Relaxed structures from a DFT study of the etch step (*O)2SiF2 + Cl2(g) → (*O)SiClF2 + *OCl (Cl2 breaking the Si-O back bond; once the site has reacted with 1 HF) on amorphous SiO2 with 4.1 OH per nm²

They can include metastable forms, forms that only their symmetry keeps from distorting, and reference structures, such as a clean host or a free molecule. Many lattices were held, and may come from another functional. Learned potentials proposed many of the starting structures, and made any amorphous part.

A slab (2 F, 12 H, 59 O and 29 Si atoms), relaxed in r2SCAN+rVV10 with the first 34 atoms held:
102
Lattice="12.0481 0 0 -0.1842 12.0409 0 0 0 25" pbc="T T F"
H 6.495 8.504 6
H 1.397 2.37 6.221
H 5.891 4.253 6.189
H 11.44 11.547 6.235
O 0.269 11.591 6.618
O 0.771 2.226 6.933
O 8.161 3.645 7.092
H 10.633 4.226 7.212
Si 6.606 3.958 7.436
Si 6.571 8.685 7.449
Si 0.771 0.764 7.654
O 7.192 10.182 7.744
H 2.94 4.14 7.884
Si 9.444 3.98 8.027
O 5.941 2.668 8.148
O 7.549 7.546 8.092
O 5.076 8.57 8.086
O 2.237 0.405 8.21
O 6.488 5.182 8.481
O 9.145 0.083 8.704
O 11.695 0.874 8.784
O 9.067 5.368 8.81
O 3.884 10.753 8.875
O 9.703 2.679 8.951
Si 7.654 6.183 8.968
Si 7.948 10.878 9.001
Si 3.326 0.06 9.347
Si 10.2 1.178 9.301
Si 4.285 9.267 9.312
O 8.806 9.659 9.647
O 2.968 8.441 9.835
O 6.863 11.426 10.101
O 5.329 9.28 10.562
O 2.308 11.819 10.685
Si 2.992 4.286 9.336
O 2.926 5.877 9.502
O 4.461 1.171 9.653
Si 5.35 2.521 9.66
O 4.378 3.762 9.978
O 1.803 3.553 10.159
O 7.372 6.442 10.542
Si 2.902 7.03 10.6
O 6.511 2.613 10.792
O 10.289 1.039 10.903
Si 9.191 9.51 11.211
O 1.518 6.946 11.408
O 11.686 3.178 11.456
O 4.243 6.987 11.52
O 10.651 10.1 11.471
O 9.002 3.162 11.738
Si 1.239 3.275 11.656
O 9.096 7.974 11.709
Si 7.065 11.475 11.72
Si 10.397 2.324 11.89
Si 5.029 8.369 11.903
Si 7.569 2.429 12.003
Si 7.745 7.088 11.972
Si 1.994 0.265 12.144
O 7.907 0.852 12.083
O 8.126 10.326 12.101
O 1.929 1.905 12.235
H 10.789 6.723 12.209
O 0.315 11.788 12.414
O 11.315 5.947 12.452
O 6.473 7.953 12.508
O 1.487 4.58 12.628
Si 0.876 6.101 12.628
O 5.814 11.296 12.731
Si 11.321 10.651 12.835
O 3.999 9.157 12.857
O 8.153 6.034 13.112
O 2.738 11.541 13.23
O 10.665 1.875 13.406
O 7.064 2.826 13.486
O -0.051 9.317 13.451
H 10.438 4.522 13.926
Si 3.325 10.185 13.917
O 10.248 11.323 13.856
O 1.212 6.98 13.955
Si 5.875 11.306 14.397
Si 10.21 0.772 14.501
Si 0.862 8.478 14.49
O 9.779 4.555 14.631
Si 8.852 5.875 14.569
O 2.197 9.352 14.738
H 7.972 10.56 14.831
O 6.128 0.795 14.898
O 8.667 1.067 14.857
Si 7.277 1.935 14.858
O 9.694 7.24 14.897
O 4.487 10.662 14.921
O 7.043 10.345 14.959
O 7.736 5.592 15.722
O 11.161 0.819 15.803
O -0.037 8.282 15.827
H 7.103 6.278 15.951
O 7.16 2.876 16.144
H 7.341 3.827 16.056
Si 10.437 8.052 16.077
F 9.722 9.45 16.204
H 11.026 1.521 16.444
F 10.259 7.299 17.442

A slab (2 F, 12 H, 59 O and 29 Si atoms), relaxed in r2SCAN+rVV10 with the first 34 atoms held:
102
Lattice="12.0481 0 0 -0.1842 12.0409 0 0 0 25" pbc="T T F"
H 6.495 8.504 6
H 1.397 2.37 6.221
H 5.891 4.253 6.189
H 11.44 11.547 6.235
O 0.269 11.591 6.618
O 0.771 2.226 6.933
O 8.161 3.645 7.092
H 10.633 4.226 7.212
Si 6.606 3.958 7.436
Si 6.571 8.685 7.449
Si 0.771 0.764 7.654
O 7.192 10.182 7.744
H 2.94 4.14 7.884
Si 9.444 3.98 8.027
O 5.941 2.668 8.148
O 7.549 7.546 8.092
O 5.076 8.57 8.086
O 2.237 0.405 8.21
O 6.488 5.182 8.481
O 9.145 0.083 8.704
O 11.695 0.874 8.784
O 9.067 5.368 8.81
O 3.884 10.753 8.875
O 9.703 2.679 8.951
Si 7.654 6.183 8.968
Si 7.948 10.878 9.001
Si 3.326 0.06 9.347
Si 10.2 1.178 9.301
Si 4.285 9.267 9.312
O 8.806 9.659 9.647
O 2.968 8.441 9.835
O 6.863 11.426 10.101
O 5.329 9.28 10.562
O 2.308 11.819 10.685
Si 2.988 4.282 9.336
O 2.912 5.872 9.504
O 4.461 1.171 9.655
Si 5.348 2.523 9.659
O 4.378 3.764 9.978
O 1.806 3.534 10.157
O 7.375 6.441 10.542
Si 2.91 7.03 10.599
O 6.508 2.614 10.795
O 10.284 1.037 10.904
Si 9.191 9.501 11.209
O 1.537 6.958 11.423
O 11.692 3.167 11.466
O 4.259 6.979 11.506
O 10.652 10.092 11.461
O 9.006 3.154 11.74
Si 1.246 3.266 11.658
O 9.099 7.969 11.709
Si 7.064 11.47 11.716
Si 10.402 2.318 11.899
Si 5.039 8.361 11.902
Si 7.572 2.43 11.997
Si 7.75 7.075 11.982
Si 1.99 0.255 12.146
O 7.894 0.849 12.099
O 8.13 10.328 12.102
O 1.932 1.895 12.242
H 10.792 6.716 12.205
O 11.33 5.936 12.405
O 0.308 11.783 12.419
O 6.483 7.961 12.502
O 1.501 4.576 12.617
Si 0.884 6.095 12.623
O 5.806 11.283 12.716
Si 11.317 10.636 12.828
O 3.999 9.14 12.858
O 8.159 6.025 13.112
O 2.731 11.521 13.229
O 10.667 1.854 13.411
O -0.05 9.309 13.448
O 7.074 2.824 13.491
H 10.496 4.674 13.805
O 10.224 11.296 13.845
Si 3.32 10.164 13.916
O 1.196 6.964 13.961
Si 5.867 11.279 14.378
Si 10.222 0.753 14.496
O 9.871 4.606 14.54
Si 0.852 8.463 14.494
Si 8.856 5.869 14.586
H 7.953 10.419 14.608
O 2.191 9.337 14.74
Si 7.288 1.893 14.817
O 6.123 0.776 14.882
O 8.676 1.046 14.878
O 9.677 7.265 14.895
O 7.053 10.35 14.942
O 4.48 10.655 14.919
O 11.189 0.913 15.778
O 7.776 5.672 15.754
O -0.047 8.285 15.831
H 7.451 4.768 15.898
O 7.165 2.943 16.053
Si 10.421 8.054 16.08
F 9.758 9.484 16.224
H 11.188 0.219 16.441
H 7.282 2.604 16.944
F 10.254 7.322 17.456

A slab (2 Cl, 2 F, 12 H, 59 O and 29 Si atoms), relaxed in r2SCAN+rVV10 with the first 34 atoms held:
104
Lattice="12.0481 0 0 -0.1842 12.0409 0 0 0 25" pbc="T T F"
H 6.495 8.504 6
H 1.397 2.37 6.221
H 5.891 4.253 6.189
H 11.44 11.547 6.235
O 0.269 11.591 6.618
O 0.771 2.226 6.933
O 8.161 3.645 7.092
H 10.633 4.226 7.212
Si 6.606 3.958 7.436
Si 6.571 8.685 7.449
Si 0.771 0.764 7.654
O 7.192 10.182 7.744
H 2.94 4.14 7.884
Si 9.444 3.98 8.027
O 5.941 2.668 8.148
O 7.549 7.546 8.092
O 5.076 8.57 8.086
O 2.237 0.405 8.21
O 6.488 5.182 8.481
O 9.145 0.083 8.704
O 11.695 0.874 8.784
O 9.067 5.368 8.81
O 3.884 10.753 8.875
O 9.703 2.679 8.951
Si 7.654 6.183 8.968
Si 7.948 10.878 9.001
Si 3.326 0.06 9.347
Si 10.2 1.178 9.301
Si 4.285 9.267 9.312
O 8.806 9.659 9.647
O 2.968 8.441 9.835
O 6.863 11.426 10.101
O 5.329 9.28 10.562
O 2.308 11.819 10.685
Si 2.992 4.283 9.337
O 2.926 5.873 9.509
O 4.463 1.169 9.656
Si 5.352 2.52 9.662
O 4.379 3.761 9.981
O 1.803 3.54 10.151
O 7.371 6.442 10.543
Si 2.894 7.032 10.602
O 6.512 2.614 10.797
O 10.292 1.038 10.902
Si 9.191 9.511 11.212
O 1.506 6.95 11.403
O 11.687 3.184 11.46
O 4.231 6.993 11.53
O 10.652 10.096 11.472
O 9.008 3.163 11.74
Si 1.242 3.274 11.652
O 9.093 7.974 11.712
Si 7.066 11.476 11.721
Si 10.402 2.321 11.889
Si 5.025 8.373 11.905
Si 7.574 2.428 12.005
Si 7.74 7.094 11.971
Si 1.992 0.263 12.145
O 7.911 0.851 12.082
O 8.125 10.326 12.101
O 1.925 1.903 12.235
H 10.803 6.72 12.215
O 0.317 11.779 12.42
O 11.322 5.945 12.475
O 6.467 7.956 12.51
O 1.51 4.584 12.609
Si 0.887 6.099 12.633
O 5.817 11.301 12.735
Si 11.324 10.639 12.84
O 4.003 9.166 12.863
O 8.141 6.044 13.119
O 2.743 11.551 13.233
O 10.666 1.868 13.403
O -0.047 9.302 13.446
O 7.081 2.825 13.493
H 10.359 4.525 13.832
Si 3.328 10.195 13.921
O 10.248 11.305 13.864
O 1.243 6.982 13.951
Si 5.878 11.311 14.402
Si 10.229 0.762 14.502
Si 0.875 8.475 14.488
O 9.77 4.56 14.599
Si 8.843 5.89 14.571
O 2.2 9.364 14.741
H 7.972 10.588 14.843
O 6.138 0.799 14.904
O 8.682 1.051 14.856
Si 7.299 1.928 14.862
O 9.707 7.237 14.898
O 4.488 10.672 14.926
O 7.047 10.351 14.961
Cl 0.179 4.071 15.737
O 7.745 5.602 15.738
O 11.198 0.809 15.787
O -0.02 8.272 15.825
H 7.098 6.277 15.96
O 7.189 2.87 16.148
Cl 2.087 3.586 16.09
H 7.356 3.822 16.061
Si 10.466 8.007 16.1
H 11.314 1.652 16.237
F 9.735 9.384 16.311
F 10.331 7.176 17.425

A slab (2 Cl, 2 F, 12 H, 59 O and 29 Si atoms), relaxed in r2SCAN+rVV10 with the first 34 atoms held:
104
Lattice="12.0481 0 0 -0.1842 12.0409 0 0 0 25" pbc="T T F"
H 6.495 8.504 6
H 1.397 2.37 6.221
H 5.891 4.253 6.189
H 11.44 11.547 6.235
O 0.269 11.591 6.618
O 0.771 2.226 6.933
O 8.161 3.645 7.092
H 10.633 4.226 7.212
Si 6.606 3.958 7.436
Si 6.571 8.685 7.449
Si 0.771 0.764 7.654
O 7.192 10.182 7.744
H 2.94 4.14 7.884
Si 9.444 3.98 8.027
O 5.941 2.668 8.148
O 7.549 7.546 8.092
O 5.076 8.57 8.086
O 2.237 0.405 8.21
O 6.488 5.182 8.481
O 9.145 0.083 8.704
O 11.695 0.874 8.784
O 9.067 5.368 8.81
O 3.884 10.753 8.875
O 9.703 2.679 8.951
Si 7.654 6.183 8.968
Si 7.948 10.878 9.001
Si 3.326 0.06 9.347
Si 10.2 1.178 9.301
Si 4.285 9.267 9.312
O 8.806 9.659 9.647
O 2.968 8.441 9.835
O 6.863 11.426 10.101
O 5.329 9.28 10.562
O 2.308 11.819 10.685
Si 2.979 4.285 9.342
O 2.879 5.873 9.529
O 4.457 1.175 9.652
Si 5.346 2.526 9.661
O 4.375 3.771 9.973
O 1.804 3.532 10.169
O 7.307 6.46 10.515
Si 2.883 7.038 10.616
O 6.498 2.615 10.803
O 10.296 1.046 10.905
Si 9.194 9.48 11.218
O 11.658 3.216 11.444
O 1.513 6.972 11.457
O 4.232 6.99 11.526
O 10.67 9.997 11.555
O 8.99 3.165 11.745
Si 1.211 3.278 11.659
O 9.054 7.939 11.7
Si 7.077 11.478 11.714
Si 10.39 2.338 11.893
Si 7.691 7.073 11.946
Si 5.021 8.374 11.898
Si 7.559 2.434 12.015
O 7.906 0.857 12.093
O 8.145 10.332 12.096
Si 1.991 0.245 12.154
O 1.841 1.879 12.239
H 10.789 6.749 12.306
O 11.313 5.969 12.539
O 6.456 7.964 12.519
O 0.376 11.635 12.495
O 1.479 4.584 12.631
Si 0.882 6.113 12.677
O 5.828 11.284 12.717
O 3.999 9.186 12.826
Si 11.308 10.57 12.935
O 8.029 5.919 13.012
O 2.836 11.624 13.218
O 10.677 1.872 13.4
O 7.064 2.836 13.502
O 11.87 9.251 13.693
Si 3.374 10.24 13.884
O 10.214 11.327 13.872
O 1.228 6.981 14.013
H 10.389 4.905 14.062
Si 5.915 11.294 14.38
Si 10.214 0.784 14.509
H 7.99 10.411 14.514
Si 8.532 5.913 14.552
Si 0.925 8.475 14.59
O 8.955 7.517 14.736
O 2.22 9.428 14.659
O 9.716 4.845 14.76
O 6.144 0.781 14.88
O 8.687 1.12 14.882
Si 7.273 1.936 14.872
O 7.117 10.366 14.917
O 4.536 10.646 14.916
O 7.382 5.506 15.624
O 11.189 0.822 15.793
H 6.779 6.187 15.934
H 7.179 3.817 16.074
O 0.387 8.272 16.096
O 7.121 2.852 16.171
Cl 9.13 8.041 16.334
H 11.058 1.504 16.455
Si 0.309 8.84 17.586
F 11.293 9.994 17.684
F 1.695 9.448 18.008
Cl 11.857 7.381 18.869

A slab (2 Cl, 2 F, 12 H, 59 O and 29 Si atoms), relaxed in r2SCAN+rVV10 with the first 34 atoms held:
104
Lattice="12.0481 0 0 -0.1842 12.0409 0 0 0 25" pbc="T T F"
H 6.495 8.504 6
H 1.397 2.37 6.221
H 5.891 4.253 6.189
H 11.44 11.547 6.235
O 0.269 11.591 6.618
O 0.771 2.226 6.933
O 8.161 3.645 7.092
H 10.633 4.226 7.212
Si 6.606 3.958 7.436
Si 6.571 8.685 7.449
Si 0.771 0.764 7.654
O 7.192 10.182 7.744
H 2.94 4.14 7.884
Si 9.444 3.98 8.027
O 5.941 2.668 8.148
O 7.549 7.546 8.092
O 5.076 8.57 8.086
O 2.237 0.405 8.21
O 6.488 5.182 8.481
O 9.145 0.083 8.704
O 11.695 0.874 8.784
O 9.067 5.368 8.81
O 3.884 10.753 8.875
O 9.703 2.679 8.951
Si 7.654 6.183 8.968
Si 7.948 10.878 9.001
Si 3.326 0.06 9.347
Si 10.2 1.178 9.301
Si 4.285 9.267 9.312
O 8.806 9.659 9.647
O 2.968 8.441 9.835
O 6.863 11.426 10.101
O 5.329 9.28 10.562
O 2.308 11.819 10.685
Si 2.989 4.282 9.336
O 2.912 5.872 9.513
O 4.461 1.171 9.654
Si 5.35 2.522 9.661
O 4.378 3.764 9.978
O 1.804 3.531 10.149
O 7.371 6.441 10.543
Si 2.894 7.032 10.603
O 6.51 2.616 10.796
O 10.293 1.04 10.902
Si 9.192 9.509 11.212
O 1.509 6.96 11.411
O 11.688 3.185 11.46
O 4.235 6.989 11.524
O 10.653 10.093 11.473
O 9.006 3.164 11.736
Si 1.243 3.272 11.651
O 9.093 7.973 11.71
Si 7.067 11.475 11.72
Si 10.401 2.324 11.888
Si 5.024 8.371 11.903
Si 7.573 2.428 12.003
Si 7.739 7.093 11.972
Si 1.992 0.263 12.146
O 7.912 0.851 12.08
O 8.127 10.326 12.1
O 1.926 1.902 12.238
H 10.802 6.717 12.208
O 0.316 11.78 12.416
O 11.322 5.942 12.467
O 6.467 7.958 12.509
O 1.513 4.586 12.604
Si 0.886 6.099 12.633
O 5.816 11.297 12.73
Si 11.323 10.641 12.839
O 3.995 9.16 12.857
O 8.139 6.045 13.121
O 2.739 11.543 13.233
O 10.662 1.873 13.402
O 7.082 2.822 13.492
O -0.046 9.308 13.452
H 10.374 4.552 13.826
Si 3.326 10.188 13.92
O 10.246 11.31 13.859
O 1.233 6.978 13.957
Si 5.88 11.302 14.397
Si 10.228 0.765 14.5
Si 0.87 8.472 14.493
O 9.78 4.572 14.591
Si 8.843 5.893 14.573
O 2.2 9.355 14.744
O 6.141 0.79 14.899
O 8.684 1.057 14.862
Si 7.296 1.925 14.862
O 9.692 7.249 14.904
H 7.975 10.569 14.852
O 4.491 10.662 14.921
O 7.047 10.337 14.951
Cl 0.213 4.075 15.717
O 7.75 5.592 15.741
O 11.201 0.811 15.783
O -0.03 8.273 15.829
Cl 2.133 3.595 15.999
H 7.123 6.275 15.995
O 7.168 2.869 16.145
H 7.358 3.818 16.062
Si 10.446 8.052 16.087
H 11.319 1.653 16.233
F 9.739 9.451 16.225
F 10.264 7.284 17.444

A slab (2 Cl, 2 F, 12 H, 59 O and 29 Si atoms), relaxed in r2SCAN+rVV10 with the first 34 atoms held:
104
Lattice="12.0481 0 0 -0.1842 12.0409 0 0 0 25" pbc="T T F"
H 6.495 8.504 6
H 1.397 2.37 6.221
H 5.891 4.253 6.189
H 11.44 11.547 6.235
O 0.269 11.591 6.618
O 0.771 2.226 6.933
O 8.161 3.645 7.092
H 10.633 4.226 7.212
Si 6.606 3.958 7.436
Si 6.571 8.685 7.449
Si 0.771 0.764 7.654
O 7.192 10.182 7.744
H 2.94 4.14 7.884
Si 9.444 3.98 8.027
O 5.941 2.668 8.148
O 7.549 7.546 8.092
O 5.076 8.57 8.086
O 2.237 0.405 8.21
O 6.488 5.182 8.481
O 9.145 0.083 8.704
O 11.695 0.874 8.784
O 9.067 5.368 8.81
O 3.884 10.753 8.875
O 9.703 2.679 8.951
Si 7.654 6.183 8.968
Si 7.948 10.878 9.001
Si 3.326 0.06 9.347
Si 10.2 1.178 9.301
Si 4.285 9.267 9.312
O 8.806 9.659 9.647
O 2.968 8.441 9.835
O 6.863 11.426 10.101
O 5.329 9.28 10.562
O 2.308 11.819 10.685
Si 2.994 4.289 9.334
O 2.938 5.88 9.496
O 4.461 1.17 9.653
Si 5.348 2.521 9.658
O 4.377 3.761 9.979
O 1.803 3.559 10.157
O 7.373 6.442 10.543
Si 2.901 7.03 10.598
O 6.51 2.615 10.787
O 10.286 1.042 10.903
Si 9.188 9.513 11.215
O 11.686 3.181 11.446
O 1.511 6.936 11.395
O 4.237 6.99 11.526
O 10.644 10.106 11.485
O 8.999 3.169 11.731
Si 1.238 3.275 11.652
O 9.094 7.976 11.71
Si 7.062 11.48 11.721
Si 10.394 2.333 11.882
Si 5.029 8.371 11.904
Si 7.567 2.434 11.998
Si 7.745 7.088 11.973
Si 1.992 0.264 12.144
O 7.906 0.857 12.083
O 8.122 10.331 12.104
O 1.927 1.905 12.231
H 10.786 6.717 12.207
O 0.312 11.791 12.413
O 11.312 5.942 12.452
O 6.472 7.952 12.509
O 1.486 4.576 12.627
Si 0.874 6.097 12.622
O 5.81 11.306 12.73
Si 11.321 10.656 12.847
O 4.005 9.165 12.856
O 8.153 6.036 13.114
O 2.732 11.539 13.231
O 10.658 1.889 13.401
O 7.058 2.837 13.478
O -0.058 9.323 13.468
H 10.449 4.543 13.944
O 1.215 6.978 13.943
Si 3.323 10.185 13.919
O 10.258 11.34 13.876
Si 5.865 11.317 14.398
Si 10.193 0.793 14.493
Si 0.863 8.47 14.493
O 9.78 4.565 14.639
Si 8.849 5.882 14.573
O 2.205 9.333 14.727
O 8.651 1.077 14.848
H 7.965 10.576 14.84
O 6.113 0.808 14.892
Si 7.262 1.948 14.852
O 9.687 7.248 14.901
O 4.481 10.668 14.923
O 7.036 10.361 14.961
O 7.728 5.601 15.722
O 11.123 0.89 15.815
O -0.031 8.25 15.828
H 7.061 6.269 15.902
O 7.152 2.889 16.137
H 7.335 3.84 16.052
Si 10.438 8.064 16.075
F 9.751 9.479 16.172
H 10.944 1.591 16.448
Cl 0.787 11.425 16.952
F 10.233 7.337 17.45
Cl 2.172 10.355 17.918

A slab (2 Cl, 2 F, 12 H, 59 O and 29 Si atoms), relaxed in r2SCAN+rVV10 with the first 34 atoms held:
104
Lattice="12.0481 0 0 -0.1842 12.0409 0 0 0 25" pbc="T T F"
H 6.495 8.504 6
H 1.397 2.37 6.221
H 5.891 4.253 6.189
H 11.44 11.547 6.235
O 0.269 11.591 6.618
O 0.771 2.226 6.933
O 8.161 3.645 7.092
H 10.633 4.226 7.212
Si 6.606 3.958 7.436
Si 6.571 8.685 7.449
Si 0.771 0.764 7.654
O 7.192 10.182 7.744
H 2.94 4.14 7.884
Si 9.444 3.98 8.027
O 5.941 2.668 8.148
O 7.549 7.546 8.092
O 5.076 8.57 8.086
O 2.237 0.405 8.21
O 6.488 5.182 8.481
O 9.145 0.083 8.704
O 11.695 0.874 8.784
O 9.067 5.368 8.81
O 3.884 10.753 8.875
O 9.703 2.679 8.951
Si 7.654 6.183 8.968
Si 7.948 10.878 9.001
Si 3.326 0.06 9.347
Si 10.2 1.178 9.301
Si 4.285 9.267 9.312
O 8.806 9.659 9.647
O 2.968 8.441 9.835
O 6.863 11.426 10.101
O 5.329 9.28 10.562
O 2.308 11.819 10.685
Si 2.989 4.282 9.336
O 2.914 5.872 9.51
O 4.462 1.171 9.654
Si 5.351 2.522 9.662
O 4.378 3.763 9.978
O 1.803 3.533 10.15
O 7.37 6.442 10.543
Si 2.895 7.032 10.602
O 6.509 2.617 10.799
O 10.294 1.04 10.902
Si 9.193 9.509 11.211
O 1.51 6.957 11.411
O 11.689 3.185 11.465
O 4.237 6.989 11.523
O 10.655 10.093 11.469
O 9.007 3.161 11.739
Si 1.244 3.271 11.652
O 9.094 7.972 11.708
Si 7.067 11.473 11.72
Si 10.403 2.321 11.891
Si 5.023 8.372 11.903
Si 7.574 2.426 12.006
Si 7.737 7.096 11.971
Si 1.994 0.262 12.146
O 7.911 0.85 12.078
O 8.13 10.326 12.1
O 1.927 1.901 12.239
H 10.809 6.717 12.204
O 0.319 11.777 12.418
O 11.326 5.942 12.469
O 6.467 7.961 12.508
O 1.516 4.583 12.605
Si 0.892 6.097 12.634
O 5.818 11.294 12.733
Si 11.329 10.635 12.835
O 3.992 9.16 12.856
O 8.133 6.048 13.121
O 2.744 11.546 13.233
O 10.667 1.862 13.402
O -0.04 9.297 13.439
O 7.086 2.815 13.497
H 10.384 4.594 13.794
Si 3.326 10.189 13.92
O 10.255 11.298 13.862
O 1.24 6.975 13.959
Si 5.881 11.297 14.4
Si 10.235 0.754 14.5
Si 0.872 8.47 14.489
O 9.796 4.583 14.564
Si 8.843 5.894 14.57
O 2.198 9.358 14.743
O 6.146 0.784 14.904
O 8.687 1.036 14.857
Si 7.306 1.914 14.864
O 9.682 7.255 14.908
H 7.973 10.566 14.868
O 4.49 10.66 14.922
O 7.045 10.326 14.953
Cl 0.186 4.082 15.7
O 7.756 5.577 15.739
O 11.205 0.806 15.785
O -0.033 8.274 15.822
Cl 2.101 3.614 16.038
H 7.146 6.265 16.018
H 7.36 3.807 16.067
Si 10.444 8.053 16.088
H 11.326 1.654 16.223
O 7.198 2.854 16.152
F 9.738 9.451 16.239
F 10.271 7.281 17.444

A slab (2 Cl, 2 F, 12 H, 59 O and 29 Si atoms), relaxed in r2SCAN+rVV10 with the first 34 atoms held:
104
Lattice="12.0481 0 0 -0.1842 12.0409 0 0 0 25" pbc="T T F"
H 6.495 8.504 6
H 1.397 2.37 6.221
H 5.891 4.253 6.189
H 11.44 11.547 6.235
O 0.269 11.591 6.618
O 0.771 2.226 6.933
O 8.161 3.645 7.092
H 10.633 4.226 7.212
Si 6.606 3.958 7.436
Si 6.571 8.685 7.449
Si 0.771 0.764 7.654
O 7.192 10.182 7.744
H 2.94 4.14 7.884
Si 9.444 3.98 8.027
O 5.941 2.668 8.148
O 7.549 7.546 8.092
O 5.076 8.57 8.086
O 2.237 0.405 8.21
O 6.488 5.182 8.481
O 9.145 0.083 8.704
O 11.695 0.874 8.784
O 9.067 5.368 8.81
O 3.884 10.753 8.875
O 9.703 2.679 8.951
Si 7.654 6.183 8.968
Si 7.948 10.878 9.001
Si 3.326 0.06 9.347
Si 10.2 1.178 9.301
Si 4.285 9.267 9.312
O 8.806 9.659 9.647
O 2.968 8.441 9.835
O 6.863 11.426 10.101
O 5.329 9.28 10.562
O 2.308 11.819 10.685
Si 2.993 4.284 9.335
O 2.923 5.874 9.506
O 4.461 1.171 9.654
Si 5.351 2.521 9.661
O 4.38 3.763 9.979
O 1.806 3.538 10.15
O 7.37 6.442 10.543
Si 2.893 7.031 10.6
O 6.51 2.614 10.794
O 10.293 1.04 10.902
Si 9.191 9.51 11.213
O 1.502 6.947 11.398
O 11.688 3.188 11.45
O 4.23 6.991 11.528
O 10.651 10.094 11.483
Si 1.242 3.274 11.649
O 9.005 3.166 11.731
O 9.092 7.974 11.71
Si 7.066 11.477 11.72
Si 10.401 2.329 11.883
Si 5.022 8.373 11.904
Si 7.573 2.429 12.002
Si 7.738 7.094 11.971
Si 1.992 0.262 12.146
O 7.912 0.853 12.082
O 8.126 10.328 12.101
O 1.922 1.902 12.237
H 10.8 6.717 12.219
O 0.317 11.778 12.421
O 11.321 5.943 12.48
O 6.465 7.956 12.509
O 1.508 4.582 12.608
Si 0.886 6.098 12.632
O 5.815 11.3 12.729
Si 11.321 10.645 12.849
O 3.995 9.164 12.858
O 8.139 6.045 13.118
O 2.743 11.548 13.233
O 10.667 1.883 13.399
O 7.079 2.827 13.489
O -0.054 9.311 13.469
H 10.354 4.515 13.837
O 1.249 6.986 13.945
Si 3.328 10.193 13.921
O 10.247 11.322 13.869
Si 5.882 11.306 14.396
Si 10.23 0.781 14.502
Si 0.876 8.472 14.495
O 9.748 4.541 14.591
Si 8.836 5.882 14.572
O 2.201 9.361 14.745
H 7.98 10.573 14.832
O 6.144 0.794 14.898
O 8.685 1.07 14.863
Si 7.294 1.933 14.861
O 9.709 7.221 14.908
O 7.053 10.344 14.948
O 4.495 10.665 14.922
O 7.732 5.599 15.734
O 11.204 0.847 15.782
Cl 0.14 4.263 15.784
O -0.012 8.249 15.835
H 7.114 6.292 15.98
O 7.162 2.877 16.144
H 7.333 3.828 16.059
Si 10.464 8.02 16.093
H 11.33 1.7 16.209
Cl 2.088 4.087 16.202
F 9.755 9.418 16.238
F 10.286 7.248 17.448

A slab (2 Cl, 2 F, 12 H, 59 O and 29 Si atoms), relaxed in r2SCAN+rVV10 with the first 34 atoms held:
104
Lattice="12.0481 0 0 -0.1842 12.0409 0 0 0 25" pbc="T T F"
H 6.495 8.504 6
H 1.397 2.37 6.221
H 5.891 4.253 6.189
H 11.44 11.547 6.235
O 0.269 11.591 6.618
O 0.771 2.226 6.933
O 8.161 3.645 7.092
H 10.633 4.226 7.212
Si 6.606 3.958 7.436
Si 6.571 8.685 7.449
Si 0.771 0.764 7.654
O 7.192 10.182 7.744
H 2.94 4.14 7.884
Si 9.444 3.98 8.027
O 5.941 2.668 8.148
O 7.549 7.546 8.092
O 5.076 8.57 8.086
O 2.237 0.405 8.21
O 6.488 5.182 8.481
O 9.145 0.083 8.704
O 11.695 0.874 8.784
O 9.067 5.368 8.81
O 3.884 10.753 8.875
O 9.703 2.679 8.951
Si 7.654 6.183 8.968
Si 7.948 10.878 9.001
Si 3.326 0.06 9.347
Si 10.2 1.178 9.301
Si 4.285 9.267 9.312
O 8.806 9.659 9.647
O 2.968 8.441 9.835
O 6.863 11.426 10.101
O 5.329 9.28 10.562
O 2.308 11.819 10.685
Si 2.967 4.281 9.344
O 2.855 5.866 9.544
O 4.457 1.175 9.653
Si 5.341 2.528 9.657
O 4.363 3.767 9.975
O 1.786 3.515 10.159
O 7.311 6.444 10.518
Si 2.896 7.04 10.624
O 6.505 2.623 10.786
O 10.335 1.072 10.904
Si 9.177 9.476 11.22
O 11.648 3.295 11.499
O 1.56 6.993 11.508
O 4.257 6.986 11.51
O 10.653 10.008 11.534
O 9.001 3.173 11.738
Si 1.224 3.285 11.667
O 9.025 7.95 11.718
Si 7.079 11.488 11.716
Si 10.4 2.347 11.908
Si 5.034 8.369 11.9
Si 7.565 2.438 11.994
H 10.986 5.303 12.032
Si 7.694 7.053 11.953
O 7.932 0.866 12.062
O 8.132 10.335 12.098
Si 1.98 0.237 12.151
O 1.822 1.873 12.237
O 11.345 6.048 12.529
O 6.459 7.942 12.53
O 0.359 11.641 12.479
O 1.548 4.589 12.617
Si 0.91 6.108 12.699
O 5.835 11.332 12.735
O 4.018 9.184 12.835
Si 11.293 10.573 12.909
O 8.038 5.886 13.01
O 2.813 11.605 13.217
O 10.707 1.847 13.396
O 7.05 2.832 13.473
O 11.868 9.254 13.658
H 10.24 7.408 13.869
Si 3.369 10.229 13.889
O 10.197 11.318 13.852
O 1.18 6.974 14.049
O 9.64 4.427 14.366
Si 8.802 5.867 14.438
Si 5.91 11.326 14.4
Si 10.217 0.769 14.5
O 9.703 7.192 14.647
Si 0.898 8.485 14.593
O 2.218 9.404 14.662
H 8.006 10.491 14.653
O 6.155 0.81 14.92
O 8.693 1.139 14.86
Si 7.285 1.968 14.858
O 7.095 10.376 14.943
O 4.525 10.672 14.917
Cl 10.777 4.295 15.61
O 7.788 5.703 15.696
O 11.175 0.771 15.798
H 7.3 3.889 16.038
O 7.161 2.934 16.128
O 0.296 8.348 16.085
H 7.484 6.49 16.156
F 10.093 9.66 16.341
H 11.102 1.513 16.403
Si 11.193 8.819 17.088
Cl 10.329 7.259 18.016
F 11.823 9.753 18.181
